Relaxed structures: F-43m CuCl(110) on I-43d Bi4Ge3O12(110)

4 cells of CuCl(110) on 1 of Bi4Ge3O12(110), with [1-1-1] along [1-1-1]; the film is strained by −1.8% and −1.8% in the plane and +2.2% along its normal. The learned potential PET-MAD placed the film on the substrate, for up to three pairs of terminations. DFT then relaxed up to 6 Å on each side of the interface, with the rest of the substrate held and the rest of the film rigid, and the same atoms of each slab alone.

The interface (20 Bi, 48 Cl, 48 Cu, 15 Ge and 60 O atoms), relaxed in r2SCAN+rVV10:
191
Lattice="9.0655 0 0 -3.0218 8.5471 0 0 0 53.76" pbc="T T F"
Bi 5.073 5.189 6.618
O -1.287 8.081 6.591
O -0.347 1.881 6.837
O 3.769 3.574 6.816
O 3.972 7.096 7.103
Bi 0.608 7.351 7.224
O 4.489 0.717 7.49
Ge -0.754 3.341 7.548
O 6.662 3.804 7.575
O 0.282 4.64 7.94
Ge 3.784 2.236 7.958
Bi 0.719 0.427 8.147
O 2.104 2.038 8.455
O 4.859 5.429 8.731
Ge 3.72 6.842 8.821
O 2.05 6.434 9.094
O -0.496 7.616 9.076
O 4.614 2.66 9.472
Bi 1.54 4.257 9.735
O -0.164 2.74 9.986
Bi 6.154 4.168 9.989
O 4.165 7.857 10.169
Ge -0.712 6.901 10.658
O 6.664 6.498 10.843
Bi 5.021 0.708 10.926
O 0.082 5.369 10.935
O 6.562 2.21 11.327
O 4.602 4.797 11.358
Ge -0.755 2.137 11.543
O -0.094 8.079 11.783
O -0.094 0.56 11.943
O 2.07 4.037 12.184
Bi 5.039 7.126 12.153
O 3.974 1.998 12.353
Ge 3.777 3.739 12.468
O 2.927 8.455 12.753
O -0.559 3.107 12.993
Bi 2.017 0.704 13.393
Bi 0.507 4.978 13.393
O -2.07 7.381 13.794
O 4.438 4.181 14.034
Ge 2.266 8.013 14.319
O 2.463 6.272 14.434
Bi 6.55 2.853 14.634
O 0.559 8.31 14.603
O -1.605 4.833 14.844
O 1.416 3.806 15.003
Ge -2.266 6.41 15.244
O 6.138 0.467 15.484
O 5.092 6.508 15.644
O 1.605 1.161 15.885
Bi 3.528 4.99 15.854
O 8.114 2.276 16.054
Ge 0.755 2.671 16.169
O 5.485 3.441 16.454
O -1.417 6.919 16.694
Bi 3.013 0 17.094
Bi 7.546 0 17.094
O 3.116 6.919 17.495
O 0.952 3.441 17.735
Ge 5.288 2.671 18.02
O 3.581 2.276 18.135
O 6.138 1.161 18.304
Bi -1.004 4.99 18.335
O 0.559 6.508 18.545
O 1.605 0.467 18.704
Ge 2.256 6.436 18.956
O 5.978 3.826 19.132
O 2.931 4.834 19.268
Bi 2.021 2.853 19.559
O 5.074 8.278 19.63
O -2.099 6.278 19.685
Ge -2.28 8.01 19.857
O -0.038 4.315 20.206
O 2.529 7.322 20.439
Bi 4.942 5.032 20.593
Bi 6.524 0.707 20.826
O 4.035 3.115 21.049
O -1.682 8.332 21.478
O -0.552 1.997 21.687
Ge -0.735 3.736 21.698
O 6.543 3.973 21.865
O 4.381 0.611 22.159
Bi 0.402 7.226 22.261
Ge 3.778 2.22 22.55
O 2.051 2.328 22.676
O 4.256 8.316 22.674
O 4.728 5.593 23.028
O -0.333 4.633 23.14
Bi 0.661 0.849 23.251
Ge 3.743 6.939 23.577
O 2.075 6.479 23.666
O 4.656 2.85 23.937
O -0.671 8.001 23.904
Bi 6.194 4.361 23.978
Cu 1.269 4.806 24.415
Cu -0.821 6.75 25.224
Cl 1.598 2.916 25.62
Cl 4.754 7.202 25.573
Cl 4.812 0.463 25.929
Cu 3.78 2.474 25.892
Cl -1.006 4.969 26.353
Cu 6.693 0.281 27.043
Cl 1.926 5.841 27.313
Cl 4.826 3.924 27.467
Cl -1.034 8.271 27.618
Cu 1.694 1.977 27.663
Cl 8.101 1.705 27.963
Cu 6.992 3.687 28.012
Cu 1.396 7.968 28.131
Cu 3.515 6.533 28.62
Cu 1.255 5.451 29.414
Cu 3.859 3.923 29.469
Cu -0.791 7.172 29.51
Cu 6.878 0.401 29.595
Cl 1.785 2.977 29.695
Cl -1.096 4.942 29.739
Cl 4.726 0.969 29.783
Cl 5.209 7.118 29.822
Cl 7.829 1.75 31.563
Cu 1.066 1.802 31.564
Cl 4.807 3.886 31.563
Cu 7.11 3.939 31.564
Cl 1.785 6.023 31.563
Cu 4.088 6.076 31.564
Cl -1.237 8.16 31.563
Cu 1.066 8.213 31.564
Cl 4.807 0.681 33.49
Cu 7.11 0.734 33.49
Cl 1.785 2.818 33.49
Cu 4.088 2.871 33.49
Cl -1.237 4.955 33.49
Cu 1.066 5.007 33.49
Cu -1.955 7.144 33.49
Cl 4.807 7.092 33.49
Cl 7.829 1.75 35.416
Cu 1.066 1.802 35.417
Cl 4.807 3.886 35.416
Cu 7.11 3.939 35.417
Cl 1.785 6.023 35.416
Cu 4.088 6.076 35.417
Cl -1.237 8.16 35.416
Cu 1.066 8.213 35.417
Cl 4.807 0.681 37.342
Cu 7.11 0.734 37.343
Cl 1.785 2.818 37.342
Cu 4.088 2.871 37.343
Cl -1.237 4.955 37.342
Cu 1.066 5.007 37.343
Cu -1.955 7.144 37.343
Cl 4.807 7.092 37.342
Cl 7.829 1.75 39.269
Cu 1.066 1.802 39.269
Cl 4.807 3.886 39.269
Cu 7.11 3.939 39.269
Cl 1.785 6.023 39.269
Cu 4.088 6.076 39.269
Cl -1.237 8.16 39.269
Cu 1.066 8.213 39.269
Cl 4.807 0.681 41.195
Cu 7.11 0.734 41.196
Cl 1.785 2.818 41.195
Cu 4.088 2.871 41.196
Cl -1.237 4.955 41.195
Cu 1.066 5.007 41.196
Cu -1.955 7.144 41.196
Cl 4.807 7.092 41.195
Cl 7.955 1.931 42.924
Cl 4.933 4.068 42.924
Cl 1.911 6.205 42.924
Cl -1.111 8.341 42.924
Cu 1.127 1.887 43.486
Cu 7.171 4.024 43.486
Cu 4.149 6.16 43.486
Cu 1.127 8.297 43.486
Cl 5.101 1.12 44.964
Cl 2.08 3.257 44.964
Cl -0.942 5.394 44.964
Cl 5.101 7.531 44.964
Cu 7.565 1.409 45.083
Cu 4.543 3.545 45.083
Cu 1.521 5.682 45.083
Cu -1.501 7.819 45.083
Cu 0.933 1.632 46.056
Cu 6.976 3.768 46.056
Cu 3.955 5.905 46.056
Cu 0.933 8.042 46.056
Cl 8.042 2.072 47.152
Cl 5.021 4.208 47.152
Cl 1.999 6.345 47.152
Cl -1.023 8.482 47.152

The strained slab of F-43m CuCl(110) alone (48 Cl and 48 Cu atoms), relaxed in r2SCAN+rVV10:
96
Lattice="9.0655 0 0 -3.0218 8.5471 0 0 0 34.56" pbc="T T F"
Cl 5.043 1.043 6.501
Cl 2.02 3.178 6.5
Cl -1.004 5.312 6.5
Cl 5.042 7.45 6.501
Cu 7.012 0.62 7.595
Cu 3.988 2.759 7.595
Cu 0.966 4.896 7.593
Cu -2.054 7.03 7.595
Cu 4.602 0.427 8.588
Cu 1.579 2.564 8.588
Cu -1.439 4.699 8.589
Cu 4.603 6.834 8.588
Cl 2.109 0.101 8.68
Cl 8.153 2.236 8.682
Cl 5.132 4.374 8.683
Cl 2.109 6.511 8.681
Cu 7.201 0.857 10.169
Cu 4.179 2.994 10.169
Cu 1.156 5.131 10.167
Cu -1.864 7.27 10.169
Cl 4.951 0.887 10.749
Cl 1.929 3.024 10.749
Cl 4.951 7.297 10.749
Cl -1.093 5.161 10.75
Cu 1.079 1.824 12.47
Cl 7.841 1.772 12.469
Cl 4.819 3.908 12.469
Cu 7.122 3.961 12.47
Cl 1.797 6.045 12.469
Cu 4.1 6.098 12.47
Cl -1.225 8.182 12.469
Cu 1.079 8.235 12.47
Cl 4.819 0.703 14.395
Cu 7.122 0.756 14.396
Cl 1.797 2.84 14.395
Cu 4.1 2.893 14.396
Cl -1.225 4.977 14.395
Cu 1.079 5.029 14.396
Cl 4.819 7.114 14.395
Cu -1.943 7.166 14.396
Cu 1.079 1.824 16.323
Cl 7.841 1.772 16.322
Cl 4.819 3.908 16.322
Cu 7.122 3.961 16.323
Cl 1.797 6.045 16.322
Cu 4.1 6.098 16.323
Cl -1.225 8.182 16.322
Cu 1.079 8.235 16.323
Cl 4.819 0.703 18.248
Cu 7.122 0.756 18.249
Cl 1.797 2.84 18.248
Cu 4.1 2.893 18.249
Cl -1.225 4.977 18.248
Cu 1.079 5.029 18.249
Cl 4.819 7.114 18.248
Cu -1.943 7.166 18.249
Cu 1.079 1.824 20.175
Cl 7.841 1.772 20.174
Cl 4.819 3.908 20.174
Cu 7.122 3.961 20.175
Cl 1.797 6.045 20.174
Cu 4.1 6.098 20.175
Cl -1.225 8.182 20.174
Cu 1.079 8.235 20.175
Cl 4.819 0.703 22.101
Cu 7.122 0.756 22.102
Cl 1.797 2.84 22.101
Cu 4.1 2.893 22.102
Cl -1.225 4.977 22.101
Cu 1.079 5.029 22.102
Cl 4.819 7.114 22.101
Cu -1.943 7.166 22.102
Cl 7.967 1.953 23.83
Cl 4.945 4.09 23.83
Cl 1.923 6.227 23.83
Cl -1.099 8.363 23.83
Cu 1.139 1.909 24.392
Cu 7.183 4.045 24.392
Cu 4.161 6.182 24.392
Cu 1.139 8.319 24.392
Cl 5.114 1.142 25.87
Cl 2.092 3.279 25.87
Cl -0.93 5.416 25.87
Cl 5.114 7.553 25.87
Cu 7.577 1.431 25.989
Cu 4.555 3.567 25.989
Cu 1.533 5.704 25.989
Cu -1.489 7.841 25.989
Cu 0.945 1.653 26.962
Cu 6.989 3.79 26.962
Cu 3.967 5.927 26.962
Cu 0.945 8.064 26.962
Cl 8.055 2.094 28.058
Cl 5.033 4.23 28.058
Cl 2.011 6.367 28.058
Cl -1.011 8.504 28.058

The interface (20 Bi, 48 Cl, 48 Cu, 15 Ge and 60 O atoms), relaxed in r2SCAN+rVV10:
191
Lattice="9.0655 0 0 -3.0218 8.5471 0 0 0 56" pbc="T T F"
O -0.522 5.05 7.221
O 4.325 2.734 7.734
Bi 6.123 1.476 7.761
O -0.042 2.118 8.107
Ge -0.662 3.753 8.329
Bi 0.481 6.662 8.652
O 6.802 3.193 8.9
O 4.332 8.471 9.038
O 4.68 0.608 9.156
Ge 3.792 2.171 9.282
O 2.119 2.22 9.702
O 0.114 4.721 9.657
Bi 0.384 0.941 9.818
O 5.021 5.793 9.762
O 2.286 6.306 9.823
Ge 3.891 7.072 10.027
O -0.602 7.506 10.315
O 4.424 2.897 10.758
Bi 5.996 4.375 10.987
Bi 1.683 4.272 11.142
O 0.12 2.567 11.398
O 3.914 7.711 11.679
Ge -0.724 6.911 11.978
O 6.667 6.494 12.212
Bi 5.073 0.734 12.271
O 0.231 5.469 12.299
O 6.624 2.236 12.467
O 4.579 4.805 12.669
Ge -0.755 2.137 12.885
O -0.094 8.079 13.125
O -0.094 0.56 13.285
O 2.07 4.037 13.525
Bi 5.039 7.126 13.495
O 3.974 1.998 13.695
Ge 3.777 3.739 13.81
O 2.927 8.455 14.095
O -0.559 3.107 14.335
Bi 2.017 0.704 14.735
Bi 0.507 4.978 14.735
O -2.07 7.381 15.136
O 4.438 4.181 15.375
Ge 2.266 8.013 15.661
O 2.463 6.272 15.776
O 0.559 8.31 15.945
Bi 6.55 2.853 15.976
O -1.605 4.833 16.186
O 1.416 3.806 16.345
Ge -2.266 6.41 16.586
O 6.138 0.467 16.826
O 5.092 6.508 16.986
O 1.605 1.161 17.226
Bi 3.528 4.99 17.196
O 8.114 2.276 17.395
Ge 0.755 2.671 17.511
O 5.485 3.441 17.796
O -1.417 6.919 18.036
Bi 3.013 0 18.436
Bi 7.546 0 18.436
O 3.116 6.919 18.837
O 0.952 3.441 19.076
Ge 5.288 2.671 19.361
O 3.581 2.276 19.477
O 6.138 1.161 19.646
Bi -1.004 4.99 19.677
O 0.559 6.508 19.887
O 1.605 0.467 20.046
Ge 2.262 6.37 20.257
O 5.992 3.768 20.537
O 2.931 4.824 20.681
Bi 2.026 2.868 20.889
O 5.095 8.412 20.89
O -2.116 6.292 21.015
Ge -2.281 8.015 21.199
O -0.073 4.21 21.488
O 2.404 7.344 21.742
Bi 6.55 0.784 22.074
Bi 5.121 4.932 22.238
O 4.131 2.996 22.463
O -1.671 8.393 22.809
Ge -0.677 3.878 23.118
O -0.719 2.094 23.204
Bi 0.712 7.028 23.218
O 6.755 4.349 23.446
O 4.377 0.526 23.541
O 4.497 8.037 23.557
Ge 3.702 2.073 23.898
O 1.956 2.352 24.096
O 0.475 4.744 24.12
Bi 0.313 0.741 24.485
O 3.992 5.345 24.462
O 1.991 6.848 24.861
Ge 3.75 7.074 24.861
O 4.134 2.784 25.429
Bi 2.349 4.283 25.499
O 4.507 7.766 26.237
Cu 5.756 2.93 26.292
Cu 7.391 0.967 26.833
Cl 7.713 3.125 27.105
Cl 1.603 1.242 27.243
Cl 1.089 7.292 27.614
Cl 4.362 4.888 27.667
Cu 2.427 5.736 28.431
Cu -0.978 7.974 28.43
Cl 4.651 1.897 29.209
Cu -1.035 3.998 29.213
Cu 2.502 8.197 29.154
Cl 7.712 0.162 29.305
Cu 4.66 6.469 29.284
Cu 2.394 1.776 29.372
Cl 1.296 3.962 29.428
Cl -1.889 6.175 29.357
Cu 2.125 5.348 31.027
Cu -0.871 7.371 30.995
Cu 4.986 3.075 31.056
Cl 1.472 1.029 31.315
Cu 8.241 1.186 31.294
Cl 7.377 3.271 31.283
Cl 4.422 5.304 31.32
Cl 1.425 7.511 31.264
Cu 5.217 0.013 33.147
Cl 7.521 0.066 33.146
Cu 2.195 2.15 33.147
Cl 4.499 2.202 33.146
Cu -0.827 4.287 33.147
Cl 1.477 4.339 33.146
Cu 5.217 6.423 33.147
Cl -1.545 6.476 33.146
Cl 1.477 1.134 35.073
Cu 8.239 1.081 35.073
Cu 5.217 3.218 35.073
Cl 7.52 3.271 35.073
Cu 2.195 5.355 35.073
Cl 4.499 5.407 35.073
Cu -0.827 7.492 35.073
Cl 1.477 7.544 35.073
Cu 5.217 0.013 37
Cl 7.521 0.066 36.999
Cu 2.195 2.15 37
Cl 4.499 2.202 36.999
Cu -0.827 4.287 37
Cl 1.477 4.339 36.999
Cu 5.217 6.423 37
Cl -1.545 6.476 36.999
Cl 1.477 1.134 38.925
Cu 8.239 1.081 38.926
Cu 5.217 3.218 38.926
Cl 7.52 3.271 38.925
Cu 2.195 5.355 38.926
Cl 4.499 5.407 38.925
Cu -0.827 7.492 38.926
Cl 1.477 7.544 38.925
Cu 5.217 0.013 40.852
Cl 7.521 0.066 40.852
Cu 2.195 2.15 40.852
Cl 4.499 2.202 40.852
Cu -0.827 4.287 40.852
Cl 1.477 4.339 40.852
Cu 5.217 6.423 40.852
Cl -1.545 6.476 40.852
Cl 1.477 1.134 42.778
Cu 8.239 1.081 42.779
Cu 5.217 3.218 42.779
Cl 7.52 3.271 42.778
Cu 2.195 5.355 42.779
Cl 4.499 5.407 42.778
Cu -0.827 7.492 42.779
Cl 1.477 7.544 42.778
Cl 4.37 2.023 44.508
Cl 1.348 4.16 44.508
Cl -1.674 6.296 44.508
Cl 4.37 8.433 44.508
Cu 2.136 2.064 45.069
Cu -0.886 4.201 45.069
Cu 5.157 6.338 45.069
Cu 2.135 8.475 45.069
Cl 1.161 0.71 46.547
Cl 7.205 2.846 46.547
Cl 4.183 4.983 46.547
Cl 1.161 7.12 46.547
Cu 7.754 0.428 46.666
Cu 4.732 2.565 46.666
Cu 1.71 4.702 46.666
Cu -1.311 6.838 46.666
Cu 5.333 0.196 47.639
Cu 2.311 2.333 47.639
Cu -0.71 4.47 47.639
Cu 5.333 6.606 47.639
Cl 4.266 1.893 48.735
Cl 1.244 4.03 48.735
Cl -1.777 6.167 48.735
Cl 4.266 8.304 48.735
